Relaxed structures from a DFT study of an O vacancy in amorphous In-Ga-Zn oxide (In:Ga:Zn = 1:1:2)

They can include metastable forms and reference structures, such as a clean host or a free molecule. Learned potentials proposed many of the starting structures, and made any amorphous part.

A periodic cell (Ga18In18O89Zn36, charge +2), relaxed in r2SCAN:
161
Lattice="12.7268 0 0 0 12.7268 0 0 0 12.7268" pbc="T T T"
In 4.412 2.503 0.243
O 2.706 8.817 0.189
O 5.475 10.083 0.259
Ga 10.698 2.453 0.394
Zn 10.762 9.78 0.393
O 4.498 0.411 0.548
O 7.061 7.342 0.568
O 3.642 6.104 0.713
O 11.134 0.58 0.77
Ga 2.167 4.913 0.813
In 5.731 5.813 0.836
Zn 7.785 1.086 0.868
Zn 0.524 0.354 0.978
O 7.984 4.721 0.987
Ga 9.661 5.494 1.01
O 12.248 8.62 0.99
O 10.975 4.133 1.131
Zn 8.347 11.012 1.164
O 1.129 11.341 1.204
O 0.576 2.145 1.5
O 6.361 2.083 1.741
Zn 3.119 7.963 1.923
O 10.511 10.784 2.106
O 8.599 12.606 2.288
O 3.702 2.586 2.419
O 1.413 4.67 2.422
Zn 7.672 7.553 2.444
In 5.409 9.829 2.385
Ga 10.476 0.017 2.46
Zn 7.231 3.692 2.457
O 9.36 6.559 2.451
O 5.06 7.799 2.461
O 7.913 9.566 2.589
Ga 2.085 11.218 2.717
In 4.85 0.813 2.777
O 10.447 2.064 2.804
In 12.277 3.649 2.755
O 5.782 5.025 2.791
Zn 1.904 1.985 2.918
Zn 0.021 8.666 2.866
O 3.353 9.93 2.868
O 5.891 11.771 2.913
O 1.687 7.694 3.294
O 2.7 0.124 3.374
Ga 9.735 9.683 3.359
O 10.998 8.397 3.726
Ga 10.523 6.613 3.828
In 4.504 3.826 3.948
O 11.97 5.45 3.895
O 0.842 10.369 3.932
Zn 1.569 5.834 3.999
O 11.402 12.558 4.068
Ga 9.305 2.328 4.182
In 7.556 11.769 4.165
O 8.009 3.638 4.253
In 5.161 6.747 4.307
O 0.611 2.567 4.382
O 3.486 5.506 4.496
O 7.224 7.177 4.485
O 8.076 0.963 4.765
O 5.095 1.951 4.809
In 2.528 9.06 4.783
O 9.048 10.416 4.908
Ga 12.305 11.259 4.999
Zn 11.982 1.369 5.221
Zn 7.849 5.37 5.339
O 9.76 5.962 5.335
O 4.448 8.39 5.348
Zn 2.485 12.434 5.33
Zn 7.526 8.858 5.431
O 6.457 10.477 5.518
Zn 6.822 2.595 5.597
O 10.332 2.373 5.75
O 5.837 4.573 5.757
O 3.292 10.809 5.811
O 1.162 5.2 5.939
Zn 11.87 5.361 5.889
O 11.613 9.94 6.041
O 0.47 12.501 6.047
In 1.545 3.206 6.243
Ga 4.862 9.96 6.282
O 2.479 1.284 6.398
O 1.574 8.19 6.409
Zn 9.066 0.873 6.453
Zn 4.317 1.714 6.628
Ga 12.651 8.722 6.931
O 11.636 7.185 7.01
In 9.783 10.304 7.021
Zn 2.132 6.439 7.121
Zn 9.582 6.803 7.059
O 8.603 8.565 7.067
O 10.185 12.285 7.074
O 7.738 2.039 7.252
Ga 4.805 4.803 7.299
Zn 9.679 3.544 7.355
O 8.411 5.072 7.361
O 3.45 3.48 7.453
O 0.263 2.229 7.606
O 11.419 4.598 7.631
Ga 0.995 0.533 7.683
O 3.964 6.361 7.693
O 5.233 0.749 7.973
O 5.05 9.499 8.056
Ga 6.982 0.971 8.55
Ga 11.78 6.209 8.631
O 0.159 9.542 8.559
Zn 10.662 0.343 8.697
O 5.835 4.323 8.762
Zn 4.939 7.652 8.764
O 2.344 0.033 8.907
O 10.159 2.296 8.888
Ga 7.425 5.245 8.913
O 1.006 6.515 8.888
O 7.415 11.939 8.954
O 6.802 6.98 9.11
O 9.989 6.939 9.156
In 8.382 8.337 9.208
O 9.798 9.992 9.247
Zn 6.023 10.617 9.182
O 12.525 12.614 9.187
Zn 2.909 3.12 9.279
In 12.008 3.193 9.282
In 1.61 8.505 9.584
In 4.203 0.339 9.69
Zn 11.546 9.599 10.028
O 1.258 3.462 10.078
O 7.044 1.83 10.183
O 11.748 5.133 10.21
Ga 1.276 12.029 10.222
Zn 5.71 3.239 10.309
O 3.559 8.058 10.322
O 8.364 4.57 10.388
O 7.152 9.538 10.436
O 9.772 0.129 10.463
Zn 8.969 2.012 10.451
Zn 0.975 5.344 10.523
O 4.057 2.194 10.558
Zn 9.911 5.688 10.716
O 1.993 10.438 10.748
In 8.523 11.228 10.694
O 4.841 11.437 10.756
O 0.047 8.311 11.025
In 11.576 0.151 11.439
O 11.737 2.344 11.502
Zn 3.843 9.771 11.536
O 1.011 0.437 11.687
O 11.801 10.794 11.659
Zn 1.044 2.465 11.892
Zn 2.915 7.121 11.925
Zn 7.695 3.823 12.061
O 5.697 4.024 12.196
O 1.222 6.026 12.3
Zn 7.141 8.908 12.282
O 10.329 6.514 12.385
Zn 12.179 7.044 12.425
O 8.966 9.925 12.4
O 7.377 12.219 12.441
O 8.943 2.275 12.465
In 0.859 9.786 12.508
Ga 5.574 11.886 12.467
O 2.582 3.419 12.586

A periodic cell (Ga18In18O89Zn36, charge +2), relaxed in HSE06:
161
Lattice="12.7268 0 0 0 12.7268 0 0 0 12.7268" pbc="T T T"
O 2.7 8.832 0.185
In 4.414 2.503 0.26
O 5.474 10.1 0.26
Ga 10.697 2.44 0.418
Zn 10.767 9.804 0.393
O 4.518 0.426 0.553
O 7.025 7.331 0.561
O 3.662 6.101 0.694
O 11.141 0.569 0.779
Ga 2.185 4.922 0.8
In 5.735 5.785 0.814
Zn 7.783 1.072 0.874
Zn 0.512 0.357 0.974
O 8 4.716 0.974
Ga 9.671 5.485 1.019
O 12.261 8.64 0.991
O 10.967 4.111 1.164
Zn 8.34 11 1.163
O 1.138 11.349 1.204
O 0.581 2.145 1.523
O 6.37 2.079 1.755
Zn 3.116 7.997 1.924
O 10.5 10.78 2.108
O 8.592 12.586 2.291
O 3.727 2.595 2.437
Zn 7.244 3.699 2.447
O 1.408 4.708 2.4
O 9.353 6.557 2.447
Zn 7.657 7.545 2.433
In 5.387 9.858 2.373
Ga 10.463 0.008 2.465
O 5.049 7.842 2.467
O 7.917 9.553 2.585
In 12.307 3.67 2.749
Ga 2.08 11.23 2.72
In 4.869 0.826 2.785
O 10.432 2.034 2.805
O 5.794 5.034 2.772
Zn 1.923 1.988 2.92
Zn 0.016 8.665 2.873
O 3.346 9.949 2.872
O 5.881 11.776 2.933
O 1.694 7.71 3.301
O 2.704 0.128 3.374
Ga 9.726 9.676 3.354
O 10.986 8.39 3.717
Ga 10.505 6.607 3.83
O 11.946 5.441 3.894
O 0.846 10.384 3.94
In 4.555 3.832 3.955
Zn 1.611 5.841 3.991
O 11.401 12.541 4.064
Ga 9.298 2.308 4.18
O 8.008 3.616 4.25
In 7.55 11.754 4.168
In 5.145 6.782 4.285
O 0.617 2.585 4.383
O 3.524 5.502 4.474
O 7.195 7.17 4.489
O 8.079 0.937 4.76
O 5.097 1.948 4.81
In 2.523 9.077 4.787
O 9.039 10.406 4.902
Ga 12.309 11.262 5.01
Zn 11.982 1.371 5.168
Zn 7.833 5.358 5.34
O 9.734 5.971 5.329
Zn 2.481 12.437 5.327
O 4.427 8.395 5.35
Zn 7.521 8.849 5.435
O 6.45 10.469 5.51
Zn 6.832 2.573 5.599
O 10.33 2.353 5.741
O 5.838 4.534 5.773
O 3.29 10.812 5.811
O 1.187 5.19 5.925
Zn 11.893 5.369 5.881
O 11.619 9.942 6.048
O 0.461 12.516 6.05
In 1.547 3.203 6.246
Ga 4.857 9.962 6.277
Zn 9.073 0.86 6.44
O 2.477 1.286 6.396
O 1.562 8.19 6.389
Zn 4.312 1.716 6.631
Ga 12.65 8.714 6.931
O 11.637 7.179 7
In 9.788 10.287 7.012
Zn 2.131 6.449 7.117
Zn 9.579 6.789 7.059
O 8.61 8.566 7.066
O 10.145 12.258 7.104
O 7.742 2.01 7.253
Ga 4.803 4.793 7.304
Zn 9.688 3.535 7.357
O 8.41 5.06 7.37
O 3.444 3.479 7.457
O 0.307 2.249 7.638
O 11.426 4.594 7.617
Ga 0.997 0.54 7.682
O 3.967 6.353 7.682
O 5.232 0.759 7.986
O 5.058 9.505 8.046
Ga 6.98 0.97 8.561
Ga 11.776 6.203 8.616
O 0.158 9.522 8.559
Zn 10.668 0.329 8.702
Zn 4.938 7.655 8.743
O 5.825 4.344 8.778
O 2.339 0.038 8.914
O 10.181 2.289 8.896
Ga 7.422 5.25 8.916
O 0.993 6.528 8.885
O 7.398 11.946 8.987
O 9.993 6.948 9.149
O 6.81 6.989 9.092
In 8.383 8.336 9.194
O 9.79 9.981 9.242
Zn 6.021 10.61 9.195
O 12.531 12.613 9.178
Zn 2.891 3.114 9.281
In 12.014 3.197 9.279
In 1.593 8.504 9.599
In 4.192 0.341 9.681
Zn 11.546 9.612 10.025
O 1.249 3.469 10.095
O 7.064 1.852 10.176
O 11.74 5.125 10.186
Ga 1.266 12.038 10.221
Zn 5.704 3.232 10.306
O 3.536 8.07 10.313
O 8.355 4.603 10.399
O 7.163 9.526 10.43
O 9.779 0.106 10.47
Zn 8.989 1.988 10.461
O 4.055 2.188 10.543
Zn 0.956 5.353 10.515
Zn 9.917 5.705 10.712
In 8.52 11.216 10.69
O 1.975 10.448 10.751
O 4.827 11.455 10.757
O 0.05 8.326 11.037
In 11.568 0.157 11.449
O 11.729 2.336 11.524
Zn 3.822 9.787 11.521
O 0.994 0.439 11.683
O 11.808 10.807 11.658
Zn 1.043 2.467 11.894
Zn 2.924 7.137 11.931
Zn 7.709 3.813 12.055
O 5.7 4 12.208
O 1.239 6.029 12.287
Zn 7.136 8.903 12.281
O 10.359 6.484 12.397
Zn 12.195 7.061 12.443
O 8.965 9.928 12.394
O 7.372 12.214 12.436
O 8.95 2.263 12.475
In 0.859 9.802 12.511
Ga 5.572 11.895 12.459
O 2.59 3.405 12.609

A periodic cell (Ga18In18O89Zn36, charge +2), relaxed in r2SCAN:
161
Lattice="12.7268 0 0 0 12.7268 0 0 0 12.7268" pbc="T T T"
O 5.298 10.031 0.07
In 4.529 2.461 0.451
Zn 10.521 9.738 0.46
O 4.453 0.323 0.583
Ga 10.592 2.407 0.709
O 3.577 6.282 0.733
Ga 2.17 5.038 0.759
O 11.168 0.496 0.861
Zn 7.807 0.992 0.875
O 12.129 8.595 0.929
In 5.708 5.843 0.967
Zn 0.476 0.357 1.123
O 7.853 4.979 1.081
Ga 9.647 5.5 1.115
O 10.942 4.161 1.33
Zn 7.999 10.878 1.255
O 1.12 11.362 1.3
O 0.638 2.179 1.564
Zn 2.599 7.865 1.557
O 6.406 2.012 1.765
In 5.297 9.589 2.183
O 10.735 10.717 2.201
O 8.634 12.461 2.22
O 5.843 7.613 2.404
O 6.154 11.42 2.433
O 3.811 2.416 2.543
Zn 7.121 3.688 2.51
O 1.613 4.692 2.455
Ga 10.485 12.621 2.525
In 4.968 0.53 2.65
O 9.41 6.584 2.574
O 3.295 9.751 2.635
O 10.418 1.976 2.693
O 8.157 9.411 2.75
In 12.461 3.794 2.773
Zn 12.642 8.787 2.849
Ga 2.154 11.209 2.763
O 5.595 4.903 2.877
Zn 7.767 7.518 2.91
Zn 1.98 1.907 3.078
O 1.586 7.726 3.206
O 2.84 0.061 3.324
Ga 9.82 9.798 3.512
O 12.158 5.628 3.87
Ga 10.638 6.665 3.892
O 11.037 8.455 3.915
O 8.282 3.871 4.03
Zn 1.616 5.896 4.009
O 0.902 10.4 3.961
Ga 9.409 2.47 4.114
In 4.288 3.66 4.129
In 7.414 11.787 4.131
O 11.542 12.633 4.088
In 5.162 6.626 4.282
O 0.649 2.685 4.403
O 8.281 0.998 4.571
O 3.467 5.504 4.648
O 5.595 0.389 4.655
In 2.526 9.082 4.674
O 7.208 6.893 4.838
O 9.204 10.81 4.933
O 4.487 8.448 5.043
Ga 12.51 11.417 5.085
Zn 12.064 1.49 5.21
Zn 3.604 0.13 5.268
Zn 6.719 1.865 5.425
Zn 8.115 5.197 5.416
O 6.576 10.306 5.39
O 3.255 2.09 5.524
O 10.072 5.942 5.509
O 5.749 3.483 5.62
Zn 7.446 8.652 5.623
O 3.43 10.959 5.588
O 10.379 2.448 5.73
Zn 12.021 5.676 5.94
O 0.564 0.038 6.112
Zn 9.308 0.675 6.148
O 1.107 5.202 6.109
Ga 4.908 10.006 6.068
O 11.764 10.076 6.104
O 1.561 8.209 6.271
In 1.684 3.226 6.388
Zn 4.645 2.689 7.021
O 8.777 8.558 7.004
Ga 0.022 8.822 6.99
In 9.847 10.376 6.953
O 7.905 1.738 7.14
Zn 2.131 6.54 7.121
Zn 9.702 6.752 7.235
O 10.384 12.335 7.165
O 11.757 7.234 7.29
Zn 9.299 3.164 7.418
O 8.455 4.936 7.4
O 3.98 6.528 7.622
O 0.265 2.327 7.696
O 5.142 9.609 7.831
Ga 0.639 0.52 7.854
O 5.234 1.055 7.943
O 3.167 3.577 7.946
Ga 7.011 0.966 8.544
Ga 4.06 5.043 8.635
Zn 4.985 7.853 8.604
O 0.272 9.599 8.631
Zn 10.407 0.353 8.839
O 6.808 7.028 8.837
O 2.196 0.114 8.87
O 5.75 4.29 8.866
Ga 7.327 5.262 8.88
O 7.365 11.943 8.935
O 10.182 2.362 8.99
O 1.174 6.648 8.969
In 8.338 8.429 9.131
Zn 5.881 10.716 9.142
Ga 11.934 6.848 9.155
O 9.902 7.041 9.227
O 9.745 10.107 9.204
O 12.37 12.651 9.36
In 4.089 0.518 9.536
In 12.048 3.092 9.557
O 11.639 5.12 9.77
In 1.658 8.547 9.819
Zn 11.493 9.731 9.96
O 7.189 1.884 10.114
O 3.727 8.312 10.174
O 7.059 9.584 10.296
Ga 1.255 12.154 10.31
O 8.262 4.615 10.395
O 3.398 5.31 10.37
Zn 5.841 3.196 10.457
O 1.117 3.403 10.474
Zn 1.256 5.411 10.51
O 9.668 0.143 10.611
Zn 9.019 2.099 10.644
Zn 9.894 5.615 10.64
O 4.708 11.56 10.616
Zn 3.005 3.409 10.702
O 12.332 7.999 10.668
In 8.391 11.231 10.735
O 1.83 10.515 10.827
O 4.291 2.034 10.888
Zn 4.092 6.818 11.463
Zn 3.73 9.765 11.544
In 11.495 0.135 11.556
O 11.531 2.347 11.691
O 11.645 10.716 11.705
O 0.905 0.467 11.797
Zn 6.846 8.773 12.046
O 5.941 7.123 12.098
Zn 7.691 3.991 12.162
Zn 0.838 2.549 12.269
O 5.713 3.995 12.329
Ga 5.462 11.88 12.336
O 0.894 5.783 12.374
O 10.246 6.378 12.37
O 7.264 12.209 12.379
Zn 12.105 6.976 12.451
O 8.687 9.804 12.479
O 8.869 2.382 12.639
O 2.39 8.716 12.613
In 0.708 9.918 12.605
O 2.69 3.428 12.711

A periodic cell (Ga18In18O89Zn36, charge +2), relaxed in r2SCAN:
161
Lattice="12.7268 0 0 0 12.7268 0 0 0 12.7268" pbc="T T T"
O 5.306 10.016 0.153
In 4.51 2.465 0.446
Zn 10.522 9.752 0.46
O 4.428 0.333 0.577
Ga 10.593 2.403 0.716
O 3.572 6.289 0.738
Ga 2.159 5.056 0.76
O 11.181 0.493 0.873
Zn 7.79 0.998 0.879
O 12.116 8.604 0.925
In 5.688 5.851 0.988
Zn 0.503 0.345 1.111
O 7.844 4.978 1.097
Ga 9.643 5.489 1.123
Zn 8.01 10.905 1.207
O 10.941 4.154 1.337
O 1.153 11.35 1.305
O 0.639 2.166 1.574
Zn 2.667 7.902 1.58
O 6.395 2.018 1.776
O 10.732 10.716 2.229
O 8.647 12.465 2.224
O 6.177 11.518 2.343
O 5.814 7.606 2.45
In 5.412 9.631 2.4
O 3.787 2.416 2.544
Zn 7.111 3.69 2.524
O 1.598 4.693 2.45
Ga 10.494 12.624 2.535
O 9.407 6.556 2.591
O 8.15 9.374 2.633
In 4.942 0.552 2.651
O 10.426 1.976 2.71
O 3.349 9.741 2.688
In 12.459 3.786 2.783
Zn 12.618 8.791 2.84
Ga 2.181 11.186 2.773
O 5.582 4.895 2.892
Zn 7.752 7.477 2.901
Zn 1.965 1.886 3.096
O 1.566 7.735 3.187
O 2.843 0.047 3.345
Ga 9.771 9.772 3.486
O 12.16 5.622 3.888
Ga 10.639 6.658 3.903
O 11.011 8.454 3.906
Zn 1.607 5.903 3.996
O 0.888 10.407 3.96
Ga 9.411 2.469 4.125
In 4.268 3.647 4.136
O 8.261 3.853 4.058
In 7.393 11.827 4.081
O 11.472 12.615 4.146
In 5.155 6.604 4.322
O 0.638 2.671 4.414
O 8.282 0.99 4.587
O 5.597 0.378 4.663
O 3.439 5.477 4.655
In 2.465 9.059 4.686
O 7.213 6.908 4.837
O 6.337 10.102 4.853
O 9.029 10.64 4.969
Ga 12.498 11.409 5.097
Zn 12.055 1.484 5.238
O 4.338 8.311 5.176
Zn 3.603 0.101 5.292
Zn 6.714 1.877 5.428
Zn 8.114 5.219 5.414
O 3.242 2.064 5.54
O 10.069 5.947 5.523
Zn 7.518 8.751 5.53
O 5.721 3.474 5.632
O 3.419 10.928 5.62
O 10.37 2.451 5.748
Zn 12.011 5.68 5.965
Ga 4.889 9.918 6
O 0.557 0.025 6.122
O 1.088 5.196 6.142
O 11.733 10.068 6.105
Zn 9.291 0.699 6.182
O 1.504 8.192 6.282
In 1.681 3.227 6.395
Zn 4.629 2.667 7.037
O 8.719 8.567 7.012
Ga 12.714 8.823 7.016
In 9.837 10.359 6.988
Zn 2.125 6.542 7.126
O 7.885 1.756 7.151
Zn 9.668 6.761 7.248
O 10.358 12.321 7.162
O 11.719 7.242 7.313
Zn 9.289 3.179 7.431
O 8.442 4.944 7.408
O 3.97 6.532 7.637
O 0.261 2.318 7.698
O 5.389 9.582 7.721
Ga 0.651 0.517 7.863
O 5.218 1.038 7.965
O 3.161 3.579 7.957
Ga 7 0.963 8.553
Ga 4.059 5.044 8.641
Zn 5.002 7.869 8.566
O 0.261 9.612 8.645
Zn 10.414 0.351 8.838
O 2.2 0.103 8.883
O 5.743 4.278 8.872
Ga 7.319 5.25 8.895
O 6.79 7.009 8.88
O 7.369 11.936 8.913
O 10.178 2.359 8.989
O 1.16 6.662 8.98
In 8.301 8.426 9.147
Ga 11.915 6.852 9.172
O 9.873 7.046 9.242
O 9.735 10.095 9.212
Zn 5.868 10.711 9.155
O 12.368 12.652 9.36
In 4.09 0.501 9.575
In 12.041 3.096 9.556
O 11.617 5.12 9.767
In 1.66 8.555 9.827
Zn 11.481 9.73 9.98
O 7.178 1.871 10.127
O 3.748 8.343 10.15
O 7.036 9.588 10.316
Ga 1.245 12.143 10.316
O 8.259 4.589 10.403
O 3.393 5.321 10.374
Zn 5.837 3.19 10.468
O 1.105 3.413 10.474
Zn 1.252 5.421 10.514
O 9.668 0.147 10.609
Zn 9.011 2.103 10.648
Zn 9.876 5.615 10.648
O 4.721 11.536 10.64
Zn 2.993 3.417 10.697
O 12.318 8.004 10.678
In 8.382 11.238 10.728
O 1.833 10.511 10.835
O 4.277 2.043 10.894
Zn 4.116 6.825 11.444
In 11.491 0.141 11.562
Zn 3.757 9.745 11.588
O 11.529 2.348 11.699
O 11.66 10.729 11.712
O 0.904 0.469 11.797
O 5.946 7.115 12.109
Zn 6.801 8.798 12.077
Zn 7.68 3.99 12.179
Zn 0.833 2.558 12.276
O 5.705 3.996 12.338
O 0.878 5.786 12.373
O 10.236 6.37 12.378
O 8.715 9.832 12.446
Ga 5.458 11.851 12.396
O 7.258 12.222 12.372
Zn 12.092 6.978 12.457
O 8.868 2.381 12.648
O 2.396 8.708 12.614
In 0.716 9.911 12.609
O 2.675 3.442 12.71

A periodic cell (Ga18In18O89Zn36, charge +2), relaxed in HSE06:
161
Lattice="12.7268 0 0 0 12.7268 0 0 0 12.7268" pbc="T T T"
O 2.688 3.42 0.002
O 5.292 10.034 0.071
In 4.526 2.461 0.464
Zn 10.528 9.751 0.455
O 4.465 0.333 0.588
Ga 10.578 2.389 0.73
O 3.571 6.28 0.735
Ga 2.172 5.037 0.753
O 11.164 0.484 0.87
Zn 7.793 0.981 0.888
O 12.139 8.608 0.925
In 5.696 5.839 0.966
Zn 0.46 0.354 1.127
O 7.855 4.979 1.081
Ga 9.649 5.482 1.131
Zn 7.996 10.867 1.25
O 1.125 11.365 1.312
O 10.928 4.13 1.375
O 0.631 2.178 1.581
Zn 2.6 7.866 1.56
O 6.396 2.009 1.777
In 5.282 9.595 2.174
O 10.713 10.716 2.2
O 8.614 12.439 2.228
O 1.605 4.711 2.446
O 5.824 7.627 2.401
O 6.136 11.412 2.441
Zn 7.117 3.698 2.509
Ga 10.461 12.614 2.531
O 3.815 2.422 2.557
O 9.401 6.561 2.586
In 4.967 0.533 2.65
O 10.355 1.932 2.69
O 8.154 9.395 2.733
O 3.298 9.756 2.654
In 12.479 3.814 2.774
Ga 2.153 11.206 2.775
O 5.595 4.917 2.868
Zn 7.755 7.511 2.904
Zn 12.639 8.781 2.852
Zn 1.981 1.911 3.095
O 1.589 7.738 3.212
O 2.84 0.061 3.316
Ga 9.806 9.79 3.502
O 12.152 5.633 3.874
Ga 10.63 6.663 3.896
O 11.024 8.45 3.898
Zn 1.631 5.905 4.008
O 0.903 10.408 3.973
Ga 9.377 2.433 4.123
In 4.296 3.668 4.127
O 8.257 3.836 4.053
In 7.396 11.763 4.129
O 11.524 12.613 4.091
In 5.157 6.645 4.268
O 0.624 2.694 4.402
O 5.574 0.374 4.646
O 8.258 0.958 4.585
O 3.487 5.506 4.625
In 2.516 9.086 4.683
O 7.193 6.896 4.83
O 9.171 10.762 4.936
O 4.459 8.434 5.062
Ga 12.502 11.414 5.094
Zn 12.047 1.482 5.191
Zn 3.596 0.121 5.255
Zn 6.703 1.836 5.433
Zn 8.123 5.202 5.409
O 6.548 10.291 5.374
O 3.214 2.09 5.521
O 10.07 5.949 5.511
O 5.718 3.442 5.618
Zn 7.448 8.655 5.626
O 3.415 10.947 5.597
O 10.355 2.418 5.729
Zn 12.032 5.689 5.935
O 0.529 0.039 6.129
O 1.116 5.2 6.104
Ga 4.892 9.995 6.071
O 11.76 10.069 6.111
Zn 9.284 0.669 6.17
O 1.546 8.208 6.266
In 1.671 3.232 6.393
In 9.847 10.355 6.947
Zn 4.606 2.661 7.014
O 8.771 8.556 7.013
Ga 0.018 8.817 6.997
Zn 2.123 6.548 7.13
O 7.886 1.728 7.155
Zn 9.698 6.747 7.243
O 10.333 12.305 7.182
O 11.757 7.227 7.296
Zn 9.274 3.151 7.439
O 8.447 4.934 7.407
O 3.967 6.522 7.644
O 0.279 2.337 7.717
O 5.136 9.615 7.832
Ga 0.644 0.533 7.863
O 3.158 3.584 7.939
O 5.216 1.052 7.973
Ga 6.994 0.967 8.563
Ga 4.054 5.034 8.64
Zn 4.979 7.857 8.596
O 0.268 9.584 8.636
Zn 10.418 0.34 8.847
O 6.813 7.037 8.841
O 2.188 0.114 8.889
O 5.745 4.309 8.888
Ga 7.322 5.271 8.889
O 10.19 2.35 9
O 1.165 6.654 8.979
O 7.346 11.953 8.969
In 8.342 8.427 9.13
Ga 11.932 6.843 9.158
O 9.903 7.046 9.233
O 9.738 10.092 9.205
Zn 5.875 10.714 9.151
O 12.37 12.655 9.356
In 4.072 0.517 9.555
In 12.04 3.091 9.568
O 11.634 5.113 9.758
In 1.642 8.545 9.826
Zn 11.487 9.728 9.966
O 7.195 1.903 10.114
O 3.7 8.31 10.182
O 7.067 9.577 10.29
Ga 1.233 12.145 10.312
O 8.252 4.638 10.406
O 3.385 5.297 10.371
Zn 5.83 3.193 10.46
O 1.096 3.393 10.494
Zn 1.246 5.402 10.511
O 9.673 0.117 10.62
Zn 9.893 5.623 10.645
O 4.695 11.569 10.624
Zn 9.023 2.066 10.661
Zn 2.987 3.406 10.726
O 12.328 7.993 10.664
In 8.383 11.222 10.739
O 1.807 10.509 10.827
O 4.28 2.033 10.888
Zn 4.086 6.81 11.458
Zn 3.712 9.769 11.543
In 11.485 0.134 11.571
O 11.513 2.334 11.707
O 11.66 10.722 11.706
O 0.883 0.453 11.799
Zn 6.822 8.771 12.032
O 5.929 7.114 12.108
Zn 7.688 3.99 12.166
Zn 0.82 2.54 12.284
O 5.709 3.983 12.347
Ga 5.457 11.88 12.338
O 0.899 5.785 12.376
O 10.266 6.342 12.389
O 7.255 12.202 12.376
Zn 12.111 6.985 12.453
O 8.692 9.811 12.468
O 8.863 2.373 12.65
O 2.382 8.74 12.632
In 0.711 9.936 12.619

A periodic cell (Ga18In18O89Zn36, charge +2), relaxed in r2SCAN:
161
Lattice="12.7268 0 0 0 12.7268 0 0 0 12.7268" pbc="T T T"
In 4.333 2.468 0.246
Zn 10.67 9.81 0.385
O 4.536 0.386 0.621
Ga 10.62 2.394 0.592
O 5.956 10.202 0.596
O 11.123 0.473 0.791
Ga 2.172 5.04 0.783
O 3.588 6.29 0.806
Zn 7.805 1.023 0.901
In 5.745 5.864 0.919
Zn 0.456 0.318 0.995
O 7.862 4.924 1.001
O 12.232 8.651 0.956
Ga 9.634 5.51 1.071
Zn 8.019 10.805 1.128
O 1.171 11.329 1.116
O 10.893 4.131 1.29
O 0.541 2.139 1.503
Zn 2.766 7.984 1.651
O 6.447 2.011 1.86
O 10.642 10.698 2.166
O 8.514 12.36 2.244
O 3.707 2.521 2.422
O 5.804 7.62 2.418
Ga 10.395 12.604 2.433
Zn 7.202 3.688 2.456
O 1.569 4.665 2.459
O 9.329 6.561 2.536
O 10.193 1.902 2.616
In 5.417 9.68 2.605
O 3.317 9.763 2.64
Ga 2.136 11.175 2.614
In 12.422 3.76 2.718
In 4.908 0.78 2.818
O 5.728 4.949 2.823
Zn 12.674 8.74 2.831
O 7.988 9.484 2.754
Zn 1.907 1.923 2.888
Zn 7.718 7.519 2.881
O 1.614 7.694 3.205
O 5.754 11.664 3.188
O 2.705 0.064 3.318
Ga 9.772 9.686 3.421
O 11.013 8.374 3.789
O 12.049 5.497 3.885
Ga 10.561 6.598 3.876
O 0.876 10.377 3.857
In 4.411 3.8 3.957
Zn 1.584 5.876 4.01
O 11.404 12.568 4.025
Ga 9.274 2.311 4.116
O 8.02 3.655 4.245
In 7.581 11.726 4.185
O 0.621 2.569 4.345
In 5.253 6.661 4.349
O 3.508 5.566 4.509
O 8.062 0.951 4.726
In 2.525 9.033 4.663
O 5.061 1.946 4.827
O 7.253 7.112 4.841
O 4.631 8.623 4.845
Ga 12.336 11.273 4.936
O 9.136 10.47 4.968
Zn 11.985 1.369 5.174
Zn 2.466 12.446 5.267
O 9.838 5.882 5.372
Zn 7.898 5.284 5.468
Zn 6.809 2.583 5.555
Zn 7.57 8.882 5.608
O 10.343 2.377 5.657
O 6.587 10.54 5.703
O 3.28 10.792 5.675
O 5.814 4.516 5.777
O 1.189 5.18 5.928
Zn 11.898 5.333 5.9
O 11.709 9.95 6.016
O 0.492 12.514 5.998
Ga 4.882 10.028 6.127
In 1.554 3.193 6.238
O 1.63 8.133 6.294
Zn 9.088 0.854 6.386
O 2.492 1.278 6.364
Zn 4.315 1.722 6.659
Ga 12.718 8.684 6.875
O 11.703 7.149 7.003
In 9.904 10.341 7.036
Zn 2.164 6.405 7.114
Zn 9.634 6.774 7.078
O 8.764 8.576 7.101
O 10.251 12.338 7.064
O 7.79 2.067 7.198
Ga 4.803 4.78 7.328
Zn 9.689 3.503 7.355
O 8.443 5.045 7.417
O 3.432 3.473 7.518
O 4.05 6.428 7.506
Ga 0.999 0.542 7.65
O 0.271 2.238 7.59
O 11.431 4.573 7.638
O 5.043 9.53 7.894
O 5.269 0.766 7.981
Ga 7.028 1.05 8.528
O 0.186 9.437 8.526
Ga 11.815 6.183 8.639
Zn 10.645 0.375 8.715
Zn 5.007 7.689 8.658
O 5.807 4.381 8.827
Zn 6.197 10.625 8.834
O 2.376 0.2 8.943
O 10.161 2.319 8.928
Ga 7.422 5.273 8.948
O 1.054 6.415 8.894
O 7.465 12.012 8.905
O 6.861 7.035 8.962
O 12.534 12.631 9.122
O 10.034 6.937 9.17
In 8.464 8.353 9.219
Zn 2.854 3.018 9.335
In 12.016 3.196 9.29
O 9.831 10.05 9.252
In 1.575 8.374 9.622
In 4.285 0.32 9.714
Zn 11.573 9.617 9.993
O 1.22 3.431 10.136
O 3.619 8.164 10.102
O 7.068 1.902 10.15
O 11.741 5.127 10.219
Ga 1.262 12.165 10.208
O 7.14 9.611 10.276
Zn 5.693 3.269 10.367
O 8.33 4.621 10.447
O 9.752 0.154 10.47
Zn 8.981 2.048 10.531
O 4.073 2.159 10.608
Zn 0.965 5.329 10.63
O 1.845 10.499 10.626
Zn 9.923 5.68 10.736
In 8.496 11.249 10.707
O 4.834 11.423 10.851
O 12.719 8.286 11.01
Zn 3.651 9.935 11.154
In 11.536 0.175 11.466
O 11.65 2.364 11.646
O 0.957 0.493 11.7
O 11.729 10.797 11.653
Zn 3.974 7.401 11.882
Zn 0.946 2.542 12.009
Zn 7.651 3.858 12.118
O 5.905 7.265 12.141
Zn 6.92 8.862 12.09
O 5.667 3.958 12.281
O 7.382 12.31 12.324
O 0.989 5.924 12.417
O 10.257 6.519 12.429
In 0.816 9.785 12.427
O 8.845 9.812 12.389
O 8.893 2.329 12.547
Zn 12.127 7.039 12.467
Ga 5.608 11.868 12.531
O 2.562 3.487 12.609
O 2.791 8.899 12.653
